Relaxed crystal structures

Zr6Pb2O (P4/mnc), relaxed in r2SCAN:
{"group": "P4/mnc", "cell": {"a": 6.163, "c": 9.726}, "sites": [["Zr", "4e", 0, 0, 0.2497], ["Zr", "8h", 0.2261, 0.2869, 0], ["Pb", "4d", 0, 0.5, 0.25], ["O", "2a", 0, 0, 0]]}

Zr2O (Pbcn), relaxed in r2SCAN:
{"group": "Pbcn", "cell": {"a": 5.202, "b": 6.537, "c": 5.607}, "sites": [["Zr", "8d", 0.2467, 0.1262, 0.0837], ["O", "4c", 0, 0.3764, 0.25]]}
